Relaxed crystal structures

Ra2BiNbO6 (R-3), relaxed in HSE06:
{"group": "R-3", "cell": {"a": 6.119, "c": 14.949}, "sites": [["Ra", "6c", 0, 0, 0.2502], ["Bi", "3a", 0, 0, 0], ["Nb", "3b", 0, 0, 0.5], ["O", "18f", 0.0276, 0.4914, 0.2434]]}

Ra2BiTaO6 (I4/mmm), relaxed in HSE06:
{"group": "I4/mmm", "cell": {"a": 6.112, "c": 17.433}, "sites": [["Ra", "4c", 0, 0.5, 0], ["Ra", "4d", 0, 0.5, 0.25], ["Bi", "4e", 0, 0, 0.1232], ["Ta", "4e", 0, 0, 0.3793], ["O", "2a", 0, 0, 0], ["O", "2b", 0, 0, 0.5], ["O", "4e", 0, 0, 0.2681], ["O", "16m", 0.23, 0.23, 0.3809]]}

Ra2BiTaO6 (P4/mmm), relaxed in HSE06:
{"group": "P4/mmm", "cell": {"a": 6.142, "c": 4.337}, "sites": [["Ra", "2e", 0, 0.5, 0.5], ["Bi", "1a", 0, 0, 0], ["Ta", "1c", 0.5, 0.5, 0], ["O", "1b", 0, 0, 0.5], ["O", "1d", 0.5, 0.5, 0.5], ["O", "4j", 0.2747, 0.2747, 0]]}

Ra2BiTaO6 (R32), relaxed in HSE06:
{"group": "R32", "cell": {"a": 6.121, "c": 30.42}, "sites": [["Ra", "3a", 0, 0, 0], ["Ra", "3b", 0, 0, 0.5], ["Ra", "6c", 0, 0, 0.246], ["Bi", "6c", 0, 0, 0.3746], ["Ta", "6c", 0, 0, 0.1265], ["O", "9d", 0.4564, 0, 0], ["O", "9e", 0.4805, 0, 0.5], ["O", "18f", 0.1812, 0.2986, 0.0921]]}

Ra2BiNbO6 (Cm), relaxed in HSE06:
{"group": "Cm", "cell": {"a": 10.693, "b": 6.089, "c": 10.901, "beta": 109.77}, "sites": [["Ra", "2a", 0, 0, 0], ["Ra", "2a", 0.2336, 0, 0.7357], ["Ra", "2a", 0.4793, 0, 0.453], ["Ra", "2a", 0.7472, 0, 0.2322], ["Bi", "2a", 0.6014, 0, 0.8526], ["Bi", "2a", 0.8542, 0, 0.6103], ["Nb", "2a", 0.1163, 0, 0.356], ["Nb", "2a", 0.374, 0, 0.1009], ["O", "2a", 0.0241, 0, 0.4699], ["O", "2a", 0.2662, 0, 0.212], ["O", "2a", 0.5191, 0, 0.0225], ["O", "2a", 0.6949, 0, 0.6812], ["O", "4b", 0.0058, 0.2374, 0.2335], ["O", "4b", 0.2429, 0.2249, 0.4419], ["O", "4b", 0.282, 0.2245, -0.009], ["O", "4b", 0.4614, 0.2493, 0.7579]]}
